Relaxed structures from a DFT study of HfCp2Me2 adsorbed on W(110), with half a layer of O in threefold hollows (2×1)

They can include metastable forms and reference structures, such as a clean host or a free molecule. Learned potentials proposed many of the starting structures, and made any amorphous part.

A slab (C12H16HfO8W64), relaxed in r2SCAN+rVV10 with the first 32 atoms held:
101
Lattice="10.9511 0 0 -3.6504 10.3248 0 0 0 29" pbc="T T F"
W 0.913 1.291 5
W 3.65 1.291 5
W 6.388 1.291 5
W 9.126 1.291 5
W 0 3.872 5
W 2.738 3.872 5
W 5.476 3.872 5
W 8.213 3.872 5
W -0.913 6.453 5
W 1.825 6.453 5
W 4.563 6.453 5
W 7.301 6.453 5
W -1.825 9.034 5
W 0.913 9.034 5
W 3.65 9.034 5
W 6.388 9.034 5
W 0 0 7.235
W 2.738 0 7.235
W 5.476 0 7.235
W 8.213 0 7.235
W -0.913 2.581 7.235
W 1.825 2.581 7.235
W 4.563 2.581 7.235
W 7.301 2.581 7.235
W -1.825 5.162 7.235
W 0.913 5.162 7.235
W 3.65 5.162 7.235
W 6.388 5.162 7.235
W -2.738 7.744 7.235
W 0 7.744 7.235
W 2.738 7.744 7.235
W 5.476 7.744 7.235
W 0.902 1.297 9.495
W 3.634 1.301 9.459
W 6.378 1.3 9.501
W 9.105 1.299 9.462
W -0.012 3.875 9.493
W 2.723 3.885 9.468
W 5.457 3.892 9.507
W 8.197 3.882 9.458
W -0.914 6.458 9.497
W 1.816 6.458 9.471
W 4.562 6.466 9.498
W 7.286 6.465 9.458
W -1.836 9.043 9.5
W 0.892 9.047 9.453
W 3.643 9.046 9.494
W 6.373 9.053 9.46
W 2.639 7.87 11.627
W 5.378 0.082 11.671
W 10.848 0.087 11.667
W 1.826 2.542 11.7
W 7.308 2.557 11.72
W 4.457 2.668 11.665
W 9.934 2.669 11.659
W 6.401 5.143 11.708
W 0.928 5.152 11.726
W 3.54 5.202 11.744
W 9.028 5.256 11.658
W 0.01 7.725 11.712
W 5.485 7.713 11.704
W 8.119 7.826 11.662
W -0.895 10.298 11.717
W 4.575 10.303 11.721
O 1.339 0.9 12.867
O 6.806 0.904 12.873
O 0.425 3.451 12.875
O 5.902 3.486 12.882
O -0.495 6.07 12.884
O 5.061 6.086 12.898
O 4.085 8.634 12.874
O -1.4 8.651 12.867
C 2.489 5.431 13.792
H 1.403 5.419 13.967
H 2.973 6.373 14.073
H 2.991 4.515 14.175
H -0.474 4.767 15.054
H 5.298 4.761 15.065
H 1.241 2.721 15.173
H 4.785 7.383 15.183
H 0.546 7.491 15.473
H 2.139 8.258 15.557
C 0.121 4.495 15.915
C 4.901 5.287 15.923
C 1.038 3.416 15.977
C 4.636 6.676 15.988
C 1.469 7.553 16.063
Hf 2.404 5.525 16.191
H 1.2 8.004 17.024
C 4.536 4.715 17.161
C 0.138 5.158 17.161
C 1.63 3.42 17.258
C 4.122 6.967 17.27
H 4.631 3.674 17.426
H -0.451 6.022 17.423
H 2.361 2.714 17.618
H 3.819 7.94 17.623
C 1.08 4.505 17.992
C 4.047 5.755 17.998
H 1.309 4.763 19.015
H 3.713 5.646 19.019

A slab (C12H16HfO8W64), relaxed in r2SCAN+rVV10 with the first 32 atoms held:
101
Lattice="10.9511 0 0 -3.6504 10.3248 0 0 0 29" pbc="T T F"
W 0.913 1.291 5
W 3.65 1.291 5
W 6.388 1.291 5
W 9.126 1.291 5
W 0 3.872 5
W 2.738 3.872 5
W 5.476 3.872 5
W 8.213 3.872 5
W -0.913 6.453 5
W 1.825 6.453 5
W 4.563 6.453 5
W 7.301 6.453 5
W -1.825 9.034 5
W 0.913 9.034 5
W 3.65 9.034 5
W 6.388 9.034 5
W 0 0 7.235
W 2.738 0 7.235
W 5.476 0 7.235
W 8.213 0 7.235
W -0.913 2.581 7.235
W 1.825 2.581 7.235
W 4.563 2.581 7.235
W 7.301 2.581 7.235
W -1.825 5.162 7.235
W 0.913 5.162 7.235
W 3.65 5.162 7.235
W 6.388 5.162 7.235
W -2.738 7.744 7.235
W 0 7.744 7.235
W 2.738 7.744 7.235
W 5.476 7.744 7.235
W 0.902 1.3 9.501
W 3.629 1.299 9.462
W 6.378 1.298 9.496
W 9.109 1.302 9.46
W -0.019 3.893 9.507
W 2.721 3.881 9.459
W 5.464 3.875 9.495
W 8.198 3.885 9.469
W -0.914 6.465 9.498
W 1.81 6.465 9.458
W 4.56 6.458 9.495
W 7.292 6.458 9.47
W -1.833 9.046 9.494
W 3.639 9.043 9.499
W 6.367 9.047 9.451
W 0.898 9.053 9.459
W 8.114 7.868 11.627
W 5.373 0.085 11.666
W 10.854 0.083 11.67
W 7.301 2.544 11.709
W 1.832 2.557 11.72
W 4.46 2.668 11.662
W 9.931 2.667 11.662
W 0.926 5.143 11.709
W 6.404 5.153 11.726
W 9.014 5.206 11.747
W 3.552 5.257 11.658
W 0.01 7.714 11.704
W 5.485 7.724 11.703
W 2.644 7.826 11.663
W -0.901 10.304 11.72
W 4.58 10.298 11.716
O 1.33 0.904 12.874
O 6.812 0.897 12.862
O 0.427 3.484 12.881
O 5.892 3.452 12.878
O -0.413 6.088 12.9
O 4.985 6.071 12.88
O -1.392 8.635 12.873
O 4.081 8.649 12.867
C 7.982 5.417 13.803
H 6.909 5.281 13.998
H 8.594 4.554 14.116
H 8.372 6.405 14.115
H 6.143 7.726 14.826
H -0.219 4.392 14.979
H -0.377 7.047 15.253
H 4.897 5.433 15.383
H 8.052 2.698 15.764
H 6.367 3.213 15.839
C 6.178 7.203 15.773
C -0.539 4.914 15.872
C -0.612 6.325 16.021
C 5.511 5.994 16.072
Hf 7.983 5.484 16.204
C 7.35 3.343 16.304
C 6.908 7.6 16.914
H 7.513 8.489 16.996
C -0.943 4.326 17.089
H 7.28 2.942 17.321
H -1.002 3.269 17.292
C -1.059 6.603 17.329
C 5.81 5.649 17.411
H -1.211 7.584 17.751
H 5.455 4.774 17.93
C 6.676 6.638 17.935
C -1.285 5.366 17.989
H 7.074 6.67 18.938
H -1.625 5.239 19.006

A slab (C12H16HfO8W64), relaxed in r2SCAN+rVV10 with the first 32 atoms held:
101
Lattice="10.9511 0 0 -3.6504 10.3248 0 0 0 29" pbc="T T F"
W 0.913 1.291 5
W 3.65 1.291 5
W 6.388 1.291 5
W 9.126 1.291 5
W 0 3.872 5
W 2.738 3.872 5
W 5.476 3.872 5
W 8.213 3.872 5
W -0.913 6.453 5
W 1.825 6.453 5
W 4.563 6.453 5
W 7.301 6.453 5
W -1.825 9.034 5
W 0.913 9.034 5
W 3.65 9.034 5
W 6.388 9.034 5
W 0 0 7.235
W 2.738 0 7.235
W 5.476 0 7.235
W 8.213 0 7.235
W -0.913 2.581 7.235
W 1.825 2.581 7.235
W 4.563 2.581 7.235
W 7.301 2.581 7.235
W -1.825 5.162 7.235
W 0.913 5.162 7.235
W 3.65 5.162 7.235
W 6.388 5.162 7.235
W -2.738 7.744 7.235
W 0 7.744 7.235
W 2.738 7.744 7.235
W 5.476 7.744 7.235
W 2.717 3.885 9.449
W 0.91 1.295 9.495
W 3.643 1.295 9.469
W 6.387 1.303 9.5
W 9.111 1.303 9.459
W -0.011 3.881 9.498
W 5.469 3.884 9.492
W 8.198 3.89 9.459
W -0.923 6.461 9.496
W 1.808 6.464 9.459
W 4.553 6.463 9.5
W 7.28 6.463 9.462
W -1.837 9.038 9.495
W 0.899 9.048 9.47
W 6.372 9.044 9.46
W 3.631 9.056 9.508
W 4.465 2.706 11.621
W 10.853 0.094 11.661
W 1.836 2.564 11.699
W 7.311 2.552 11.706
W 9.946 2.665 11.661
W 0.931 5.136 11.715
W 6.401 5.143 11.719
W 3.553 5.246 11.668
W 9.024 5.249 11.665
W 0.001 7.706 11.704
W 5.483 7.72 11.72
W 2.632 7.829 11.663
W 8.112 7.832 11.665
W -0.9 10.313 11.727
W 4.576 10.306 11.708
W 5.359 0.041 11.755
O 1.336 0.913 12.881
O 6.894 0.926 12.905
O 0.432 3.486 12.868
O 5.909 3.475 12.872
O -0.488 6.059 12.862
O 4.98 6.064 12.874
O -1.399 8.62 12.875
O 4.077 8.648 12.879
C 4.329 0.243 13.835
H 3.256 0.389 14.023
H 4.951 1.123 14.088
H 1.059 9.602 14.186
H 2.02 2.282 14.818
H 4.442 3.473 14.852
H 3.44 9.926 14.891
C 2.667 2.39 15.678
C 3.939 3.019 15.697
H -1.77 9.628 15.927
C 3.018 9.958 15.886
H 1.993 7.993 16.047
Hf 4.351 0.59 16.221
H -0.544 8.39 16.211
C 2.257 8.939 16.497
C -0.889 9.379 16.53
H 7.268 1.65 16.605
C 6.75 0.72 16.787
C 2.386 1.93 16.981
C 4.442 2.943 17.013
H 1.495 1.407 17.287
H 5.389 3.334 17.349
H -1.23 9.28 17.566
C 3.489 2.254 17.809
C 1.882 9.38 17.788
C 6.058 0.355 17.973
H 1.289 8.826 18.499
H 5.961 0.961 18.861
H 3.573 2.044 18.865

A slab (C12H16HfO8W64), relaxed in r2SCAN+rVV10 with the first 32 atoms held:
101
Lattice="10.9511 0 0 -3.6504 10.3248 0 0 0 29" pbc="T T F"
W 0.913 1.291 5
W 3.65 1.291 5
W 6.388 1.291 5
W 9.126 1.291 5
W 0 3.872 5
W 2.738 3.872 5
W 5.476 3.872 5
W 8.213 3.872 5
W -0.913 6.453 5
W 1.825 6.453 5
W 4.563 6.453 5
W 7.301 6.453 5
W -1.825 9.034 5
W 0.913 9.034 5
W 3.65 9.034 5
W 6.388 9.034 5
W 0 0 7.235
W 2.738 0 7.235
W 5.476 0 7.235
W 8.213 0 7.235
W -0.913 2.581 7.235
W 1.825 2.581 7.235
W 4.563 2.581 7.235
W 7.301 2.581 7.235
W -1.825 5.162 7.235
W 0.913 5.162 7.235
W 3.65 5.162 7.235
W 6.388 5.162 7.235
W -2.738 7.744 7.235
W 0 7.744 7.235
W 2.738 7.744 7.235
W 5.476 7.744 7.235
W 0.903 1.3 9.499
W 3.632 1.303 9.458
W 6.38 1.301 9.497
W 9.11 1.307 9.457
W -0.008 3.882 9.5
W 2.719 3.883 9.461
W 5.464 3.882 9.501
W 8.194 3.882 9.46
W -0.919 6.462 9.499
W 1.808 6.468 9.467
W 4.549 6.466 9.502
W 7.283 6.462 9.458
W -1.832 9.043 9.497
W 0.898 9.044 9.464
W 3.641 9.043 9.503
W 6.371 9.046 9.458
W 5.377 0.094 11.647
W 10.858 0.085 11.659
W 1.841 2.557 11.716
W 7.314 2.556 11.718
W 4.466 2.663 11.669
W 9.938 2.664 11.663
W 0.925 5.137 11.716
W 6.404 5.134 11.717
W 3.554 5.239 11.655
W 9.02 5.237 11.659
W 0.008 7.718 11.724
W 5.496 7.718 11.707
W 2.629 7.813 11.697
W 8.108 7.829 11.659
W -0.896 10.302 11.713
W 4.582 10.304 11.709
O -0.504 6.063 12.847
O 1.338 0.907 12.859
O 6.815 0.897 12.865
O 0.423 3.488 12.859
O 5.895 3.484 12.866
O 4.997 6.063 12.864
O -1.411 8.653 12.856
O 4.126 8.673 12.863
H 2.182 9.15 14.349
H 3.535 6.808 14.424
C 1.776 8.193 14.637
C 2.504 6.96 14.703
C 0.5 7.97 15.215
C 1.652 5.995 15.29
H -0.279 8.707 15.334
H 1.904 4.963 15.481
C 0.431 6.62 15.609
H 4.983 8.413 15.55
H 7.008 0.185 15.924
H -0.414 6.147 16.087
C 4.523 8.694 16.486
C 3.656 9.799 16.681
Hf 2.269 7.754 17.037
C 4.672 8.034 17.726
H 3.315 5.187 17.754
H 5.251 7.142 17.907
H 0.19 9.529 17.915
C 3.282 9.824 18.044
H 1.607 5.279 18.167
C 2.544 5.848 18.166
H -0.288 7.859 18.185
C 0.561 8.549 18.235
H 6.271 0.214 18.507
C 3.901 8.73 18.686
H 2.817 6.043 19.207
H 0.85 8.648 19.287
H 3.784 8.455 19.723

A slab (C12H16HfO8W64), relaxed in r2SCAN+rVV10 with the first 32 atoms held:
101
Lattice="10.9511 0 0 -3.6504 10.3248 0 0 0 29" pbc="T T F"
W 0.913 1.291 5
W 3.65 1.291 5
W 6.388 1.291 5
W 9.126 1.291 5
W 0 3.872 5
W 2.738 3.872 5
W 5.476 3.872 5
W 8.213 3.872 5
W -0.913 6.453 5
W 1.825 6.453 5
W 4.563 6.453 5
W 7.301 6.453 5
W -1.825 9.034 5
W 0.913 9.034 5
W 3.65 9.034 5
W 6.388 9.034 5
W 0 0 7.235
W 2.738 0 7.235
W 5.476 0 7.235
W 8.213 0 7.235
W -0.913 2.581 7.235
W 1.825 2.581 7.235
W 4.563 2.581 7.235
W 7.301 2.581 7.235
W -1.825 5.162 7.235
W 0.913 5.162 7.235
W 3.65 5.162 7.235
W 6.388 5.162 7.235
W -2.738 7.744 7.235
W 0 7.744 7.235
W 2.738 7.744 7.235
W 5.476 7.744 7.235
W 1.811 6.462 9.443
W 0.905 1.301 9.501
W 3.632 1.306 9.457
W 6.375 1.304 9.493
W 9.114 1.301 9.458
W -0.006 3.877 9.499
W 2.723 3.887 9.457
W 5.466 3.887 9.501
W 8.196 3.889 9.463
W -0.927 6.466 9.498
W 4.557 6.455 9.495
W 7.276 6.468 9.475
W -1.839 9.045 9.511
W 0.897 9.047 9.453
W 3.648 9.04 9.491
W 6.373 9.042 9.482
W 3.546 5.28 11.642
W 2.655 7.833 11.64
W 5.364 0.093 11.653
W 10.818 0.075 11.692
W 1.833 2.542 11.706
W 7.318 2.569 11.703
W 9.941 2.645 11.67
W 4.459 2.667 11.655
W 0.94 5.127 11.701
W 6.382 5.152 11.739
W 9.017 5.265 11.662
W 0.022 7.718 11.689
W 8.113 7.788 11.719
W -0.9 10.294 11.704
W 4.54 10.321 11.695
W 5.471 7.723 11.771
O 5.896 3.477 12.849
O 1.381 0.923 12.868
O 6.806 0.927 12.857
O 0.421 3.482 12.858
O -0.46 6.049 12.856
O -1.305 8.651 12.871
O 4.051 8.696 12.87
O 5.012 5.954 13.15
C 6.978 8.58 13.545
H 7.029 9.655 13.832
H 2.167 6.959 14.047
H 6.023 8.25 13.98
H 7.761 8.095 14.14
H 7.826 5.803 14.365
H 3.014 3.386 14.494
H 4.587 2.652 14.854
H 7.116 3.274 14.859
C 2.635 6.812 15.011
C 3.866 3.405 15.185
Hf 4.778 5.465 15.227
C 7.303 5.452 15.245
H 3.998 8.561 15.191
C 6.945 4.118 15.507
C 3.598 7.655 15.62
H 1.657 4.946 15.702
C 2.345 5.755 15.891
H 3.479 3.083 16.158
C 6.848 6.255 16.322
H 6.988 7.32 16.426
C 6.28 4.081 16.754
C 3.878 7.126 16.895
C 3.129 5.937 17.056
H 5.871 3.199 17.222
C 6.241 5.39 17.269
H 4.56 7.552 17.612
H 3.147 5.281 17.914
H 5.814 5.682 18.214

A slab (C12H16HfO8W64), relaxed in r2SCAN+rVV10 with the first 32 atoms held:
101
Lattice="10.9511 0 0 -3.6504 10.3248 0 0 0 29" pbc="T T F"
W 0.913 1.291 5
W 3.65 1.291 5
W 6.388 1.291 5
W 9.126 1.291 5
W 0 3.872 5
W 2.738 3.872 5
W 5.476 3.872 5
W 8.213 3.872 5
W -0.913 6.453 5
W 1.825 6.453 5
W 4.563 6.453 5
W 7.301 6.453 5
W -1.825 9.034 5
W 0.913 9.034 5
W 3.65 9.034 5
W 6.388 9.034 5
W 0 0 7.235
W 2.738 0 7.235
W 5.476 0 7.235
W 8.213 0 7.235
W -0.913 2.581 7.235
W 1.825 2.581 7.235
W 4.563 2.581 7.235
W 7.301 2.581 7.235
W -1.825 5.162 7.235
W 0.913 5.162 7.235
W 3.65 5.162 7.235
W 6.388 5.162 7.235
W -2.738 7.744 7.235
W 0 7.744 7.235
W 2.738 7.744 7.235
W 5.476 7.744 7.235
W 0.896 9.042 9.45
W 0.899 1.292 9.492
W 3.634 1.303 9.473
W 6.373 1.31 9.496
W 9.11 1.303 9.454
W -0.002 3.875 9.497
W 2.727 3.872 9.48
W 5.471 3.881 9.5
W 8.2 3.885 9.453
W -0.921 6.459 9.494
W 1.813 6.464 9.464
W 4.553 6.462 9.506
W 7.283 6.471 9.455
W -1.835 9.041 9.491
W 3.647 9.04 9.508
W 6.362 9.045 9.457
W 5.382 0.067 11.643
W 8.106 7.841 11.647
W 10.851 0.099 11.658
W 7.311 2.56 11.7
W 9.945 2.674 11.658
W 0.913 5.135 11.712
W 6.396 5.134 11.693
W 9.025 5.247 11.654
W 3.548 5.26 11.659
W 0.027 7.715 11.704
W 5.485 7.739 11.724
W 2.628 7.834 11.657
W -0.912 10.29 11.704
W 4.565 10.3 11.711
W 1.85 2.567 11.755
W 4.444 2.621 11.753
O 6.804 0.919 12.849
O -1.395 8.63 12.848
O 1.326 0.845 12.887
O 0.4 3.499 12.873
O 5.976 3.516 12.876
O -0.49 6.073 12.857
O 4.997 6.054 12.861
O 4.176 8.617 13.105
C 3.357 2.976 13.698
H 2.333 2.754 14.029
H 6.895 7.191 14.013
H 3.602 3.964 14.107
H 3.979 2.226 14.21
H 1.432 9.782 14.323
H 1.74 7.118 14.472
H 9.374 0.914 14.867
H 7.647 1.271 14.995
C 6.553 7.554 14.971
H 7.493 9.558 15.096
C 2.014 7.836 15.235
Hf 4.353 8.792 15.217
C 1.854 9.24 15.158
C 8.452 0.661 15.405
C 6.889 8.787 15.553
H 5.323 5.847 15.694
C 5.73 6.832 15.869
H 8.604 0.966 16.447
C 2.336 9.804 16.356
C 2.604 7.533 16.478
H 6.007 0.529 16.6
H 2.855 6.545 16.832
C 6.3 8.826 16.841
C 5.615 7.611 17.046
C 2.805 8.754 17.174
H 6.365 9.645 17.54
H 5.08 7.33 17.939
H 3.233 8.867 18.158

A slab (C12H16HfO8W64), relaxed in r2SCAN+rVV10 with the first 32 atoms held:
101
Lattice="10.9511 0 0 -3.6504 10.3248 0 0 0 29" pbc="T T F"
W 0.913 1.291 5
W 3.65 1.291 5
W 6.388 1.291 5
W 9.126 1.291 5
W 0 3.872 5
W 2.738 3.872 5
W 5.476 3.872 5
W 8.213 3.872 5
W -0.913 6.453 5
W 1.825 6.453 5
W 4.563 6.453 5
W 7.301 6.453 5
W -1.825 9.034 5
W 0.913 9.034 5
W 3.65 9.034 5
W 6.388 9.034 5
W 0 0 7.235
W 2.738 0 7.235
W 5.476 0 7.235
W 8.213 0 7.235
W -0.913 2.581 7.235
W 1.825 2.581 7.235
W 4.563 2.581 7.235
W 7.301 2.581 7.235
W -1.825 5.162 7.235
W 0.913 5.162 7.235
W 3.65 5.162 7.235
W 6.388 5.162 7.235
W -2.738 7.744 7.235
W 0 7.744 7.235
W 2.738 7.744 7.235
W 5.476 7.744 7.235
W 8.195 3.883 9.45
W 7.285 6.468 9.438
W 0.9 1.3 9.492
W 3.642 1.304 9.469
W 6.378 1.305 9.515
W 9.104 1.306 9.462
W -0.01 3.88 9.493
W 2.724 3.885 9.463
W 5.467 3.876 9.508
W -0.923 6.456 9.48
W 1.807 6.468 9.467
W 4.548 6.467 9.506
W -1.83 9.042 9.489
W 0.901 9.042 9.477
W 3.634 9.046 9.515
W 6.365 9.048 9.46
W 9.039 5.272 11.63
W 8.111 7.837 11.646
W 5.344 0.07 11.699
W 10.834 0.084 11.66
W 1.819 2.559 11.694
W 4.442 2.649 11.698
W 7.313 2.561 11.725
W 9.921 2.676 11.664
W 0.923 5.139 11.712
W 6.409 5.148 11.674
W 3.543 5.256 11.656
W -0.003 7.735 11.724
W 5.479 7.708 11.703
W 2.644 7.793 11.73
W -0.94 10.31 11.69
W 4.566 10.297 11.716
O 1.33 0.919 12.855
O 6.851 0.932 12.887
O 0.422 3.479 12.86
O -0.486 6.035 12.879
O -1.446 8.665 12.856
O 4.174 8.661 12.89
O 5.959 3.555 12.963
O 5.047 5.918 12.989
C 1.487 8.541 13.534
H 3.851 1.82 13.771
H 1.528 9.609 13.844
H 0.512 8.203 13.919
H 7.303 6.984 14.248
H 2.228 8.03 14.162
H 8.392 4.512 14.344
C 4.001 2.368 14.702
H 2.784 5.938 14.823
H 2.155 3.588 14.88
Hf 5.251 4.6 14.932
C 7.187 6.262 15.044
H 4.047 7.17 14.964
C 7.753 4.966 15.089
C 3.083 3.24 15.309
H 5.961 1.548 15.365
C 3.704 6.21 15.357
C 5.101 2.168 15.572
C 6.422 6.45 16.21
C 7.338 4.352 16.287
H 3.437 6.346 16.409
H 5.865 7.336 16.466
H 7.613 3.361 16.61
C 3.596 3.56 16.591
C 4.808 2.865 16.764
C 6.508 5.27 16.981
H 3.126 4.207 17.313
H 5.425 2.884 17.648
H 6.034 5.111 17.936

A slab (C12H16HfO8W64), relaxed in rev-vdW-DF2 with the first 32 atoms held:
101
Lattice="10.9873 0 0 -3.6624 10.3589 0 0 0 29.0957" pbc="T T F"
W 0.916 1.295 5.017
W 3.662 1.295 5.017
W 6.409 1.295 5.017
W 9.156 1.295 5.017
W 0 3.885 5.017
W 2.747 3.885 5.017
W 5.494 3.885 5.017
W 8.24 3.885 5.017
W -0.916 6.474 5.017
W 1.831 6.474 5.017
W 4.578 6.474 5.017
W 7.325 6.474 5.017
W -1.831 9.064 5.017
W 0.916 9.064 5.017
W 3.662 9.064 5.017
W 6.409 9.064 5.017
W 0 0 7.259
W 2.747 0 7.259
W 5.494 0 7.259
W 8.24 0 7.259
W -0.916 2.59 7.259
W 1.831 2.59 7.259
W 4.578 2.59 7.259
W 7.325 2.59 7.259
W -1.831 5.179 7.259
W 0.916 5.179 7.259
W 3.662 5.179 7.259
W 6.409 5.179 7.259
W -2.747 7.77 7.259
W 0 7.77 7.259
W 2.747 7.77 7.259
W 5.494 7.77 7.259
W 0.905 1.3 9.523
W 3.645 1.306 9.488
W 6.397 1.304 9.53
W 9.134 1.305 9.489
W -0.012 3.889 9.522
W 2.731 3.898 9.495
W 5.473 3.906 9.536
W 8.222 3.896 9.486
W -0.917 6.478 9.528
W 1.822 6.481 9.501
W 4.577 6.487 9.525
W 7.309 6.488 9.486
W -1.842 9.072 9.529
W 0.894 9.077 9.482
W 3.654 9.076 9.522
W 6.393 9.085 9.488
W 5.39 0.088 11.708
W 10.879 0.092 11.703
W 1.825 2.553 11.729
W 4.466 2.681 11.701
W 9.959 2.679 11.693
W 6.415 5.161 11.74
W 9.05 5.278 11.696
W 5.497 7.74 11.736
W 0.006 7.751 11.746
W 2.645 7.899 11.667
W 8.141 7.857 11.698
W -0.904 10.335 11.749
W 7.325 2.568 11.751
W 0.922 5.169 11.758
W 3.544 5.225 11.781
W 4.584 10.339 11.752
O 1.345 0.906 12.913
O 6.831 0.91 12.916
O 0.421 3.464 12.912
O 5.925 3.497 12.927
O -0.497 6.09 12.93
O 5.081 6.11 12.942
O -1.402 8.681 12.911
O 4.101 8.667 12.917
C 2.503 5.395 13.858
H 1.411 5.425 14.035
H 2.971 4.43 14.184
H 3.034 6.308 14.176
H 5.317 4.512 15.008
H 1.199 2.565 15.148
H -0.454 4.689 15.11
H 4.925 7.145 15.396
H 0.689 7.427 15.789
C 4.951 4.973 15.925
H 2.335 8.103 15.907
C 1.021 3.245 15.981
C 0.141 4.363 15.962
C 4.751 6.364 16.135
Hf 2.465 5.296 16.277
C 1.632 7.384 16.363
C 4.579 4.293 17.111
C 0.182 4.978 17.238
C 1.61 3.175 17.267
H 4.633 3.219 17.268
H 1.406 7.753 17.377
H -0.384 5.854 17.54
C 4.271 6.547 17.457
H 2.317 2.421 17.601
H 4.024 7.499 17.918
C 1.102 4.255 18.045
C 4.154 5.267 18.063
H 1.34 4.466 19.085
H 3.835 5.068 19.083

A slab (C12H16HfO8W64), relaxed in vdW-DF2 with the first 32 atoms held:
101
Lattice="11.2424 0 0 -3.7475 10.5994 0 0 0 29.7714" pbc="T T F"
W 0.937 1.325 5.133
W 3.747 1.325 5.133
W 6.558 1.325 5.133
W 9.369 1.325 5.133
W 0 3.975 5.133
W 2.811 3.975 5.133
W 5.622 3.975 5.133
W 8.431 3.975 5.133
W -0.937 6.625 5.133
W 1.873 6.625 5.133
W 4.684 6.625 5.133
W 7.495 6.625 5.133
W -1.874 9.274 5.133
W 0.937 9.274 5.133
W 3.747 9.274 5.133
W 6.558 9.274 5.133
W 0 0 7.428
W 2.811 0 7.428
W 5.622 0 7.428
W 8.431 0 7.428
W -0.937 2.65 7.428
W 1.873 2.65 7.428
W 4.684 2.65 7.428
W 7.495 2.65 7.428
W -1.874 5.299 7.428
W 0.937 5.299 7.428
W 3.747 5.299 7.428
W 6.558 5.299 7.428
W -2.811 7.95 7.428
W 0 7.95 7.428
W 2.811 7.95 7.428
W 5.622 7.95 7.428
W 0.927 1.332 9.748
W 3.729 1.335 9.709
W 9.346 1.339 9.713
W -0.008 3.981 9.748
W 2.799 3.99 9.716
W 8.412 3.986 9.71
W -0.939 6.632 9.75
W 1.872 6.632 9.721
W 7.479 6.639 9.707
W 0.916 9.287 9.705
W 3.742 9.289 9.749
W 6.542 9.299 9.706
W 6.546 1.335 9.755
W 5.599 3.999 9.762
W 4.686 6.639 9.753
W -1.882 9.283 9.755
W 2.7 8.069 11.945
W 5.505 0.087 11.982
W 11.122 0.095 11.975
W 1.884 2.604 12.003
W 7.509 2.618 12.031
W 4.556 2.742 11.968
W 10.174 2.73 11.976
W 0.934 5.261 11.999
W 6.58 5.272 12.014
W 9.237 5.396 11.972
W 0.029 7.917 12.022
W 5.647 7.915 12.01
W 8.325 8.039 11.97
W -0.906 10.563 12.027
W 4.708 10.571 12.031
W 3.598 5.344 12.096
O 1.382 0.914 13.192
O 6.987 0.916 13.198
O 0.434 3.548 13.188
O 6.06 3.565 13.21
O -0.485 6.209 13.194
O 5.241 6.267 13.226
O -1.43 8.866 13.189
O 4.197 8.86 13.192
C 2.821 5.405 14.403
H 1.748 5.318 14.538
H 3.406 4.49 14.563
H 3.285 6.349 14.669
H 1.634 2.446 15.357
H 5.818 4.435 15.447
H 5.343 7.048 15.841
H -0.116 4.398 15.922
C 1.539 2.951 16.307
C 5.486 4.885 16.372
C 0.599 3.977 16.613
C 5.235 6.274 16.585
Hf 2.939 5.087 16.837
H 0.912 7.084 16.771
H 2.483 7.903 16.788
C 1.908 7.081 17.229
C 2.303 2.691 17.476
H 3.08 1.949 17.568
C 5.214 4.2 17.586
H 5.325 3.14 17.75
C 4.818 6.447 17.931
C 0.77 4.341 17.976
H 1.776 7.314 18.292
H 4.56 7.383 18.398
C 1.835 3.558 18.512
H 0.2 5.085 18.509
C 4.783 5.163 18.552
H 2.187 3.578 19.532
H 4.535 4.962 19.582

A slab (C12H16HfO8W64), relaxed in rev-vdW-DF2 with the first 32 atoms held:
101
Lattice="10.9873 0 0 -3.6624 10.3589 0 0 0 29.0957" pbc="T T F"
W 0.916 1.295 5.017
W 3.662 1.295 5.017
W 6.409 1.295 5.017
W 9.156 1.295 5.017
W 0 3.885 5.017
W 2.747 3.885 5.017
W 5.494 3.885 5.017
W 8.24 3.885 5.017
W -0.916 6.474 5.017
W 1.831 6.474 5.017
W 4.578 6.474 5.017
W 7.325 6.474 5.017
W -1.831 9.064 5.017
W 0.916 9.064 5.017
W 3.662 9.064 5.017
W 6.409 9.064 5.017
W 0 0 7.259
W 2.747 0 7.259
W 5.494 0 7.259
W 8.24 0 7.259
W -0.916 2.59 7.259
W 1.831 2.59 7.259
W 4.578 2.59 7.259
W 7.325 2.59 7.259
W -1.831 5.179 7.259
W 0.916 5.179 7.259
W 3.662 5.179 7.259
W 6.409 5.179 7.259
W -2.747 7.77 7.259
W 0 7.77 7.259
W 2.747 7.77 7.259
W 5.494 7.77 7.259
W 0.902 1.298 9.522
W 3.645 1.309 9.501
W 6.392 1.315 9.525
W 9.139 1.31 9.483
W -0.002 3.888 9.526
W 2.735 3.886 9.509
W 5.488 3.894 9.529
W 8.225 3.9 9.482
W -0.924 6.482 9.524
W 1.818 6.486 9.492
W 4.567 6.484 9.535
W 7.305 6.495 9.485
W -1.841 9.072 9.519
W 0.899 9.075 9.479
W 3.657 9.07 9.535
W 6.381 9.078 9.486
W 5.396 0.077 11.684
W 10.882 0.105 11.694
W 7.329 2.573 11.731
W 9.973 2.692 11.695
W 0.913 5.155 11.745
W 6.411 5.157 11.728
W 3.556 5.288 11.692
W 9.051 5.273 11.691
W 0.024 7.744 11.736
W 2.637 7.871 11.695
W 8.129 7.874 11.682
W -0.92 10.328 11.737
W 4.575 10.336 11.743
W 1.85 2.58 11.791
W 4.457 2.634 11.788
W 5.498 7.769 11.76
O 1.328 0.852 12.932
O 6.833 0.925 12.895
O 0.4 3.512 12.92
O 5.996 3.531 12.92
O -0.487 6.096 12.902
O 5.013 6.079 12.91
O -1.396 8.662 12.892
O 4.192 8.651 13.153
C 3.354 2.964 13.744
H 2.323 2.745 14.079
H 6.93 7.249 14.079
H 3.607 3.956 14.157
H 3.978 2.2 14.25
H 1.362 9.595 14.375
H 1.873 6.951 14.531
H 9.249 1.005 15.037
C 6.605 7.652 15.037
H 7.475 9.706 15.031
H 7.488 1.254 15.108
C 1.829 9.085 15.217
C 2.092 7.692 15.3
Hf 4.357 8.818 15.289
C 8.321 0.685 15.543
C 6.91 8.931 15.545
H 5.457 5.932 15.885
C 5.83 6.947 15.995
C 2.264 9.689 16.421
H 8.417 0.985 16.6
C 2.697 7.436 16.552
H 5.862 0.386 16.665
H 3.013 6.462 16.918
C 6.355 9.015 16.852
C 5.715 7.787 17.139
C 2.806 8.674 17.247
H 6.417 9.874 17.514
H 5.217 7.53 18.069
H 3.217 8.82 18.243
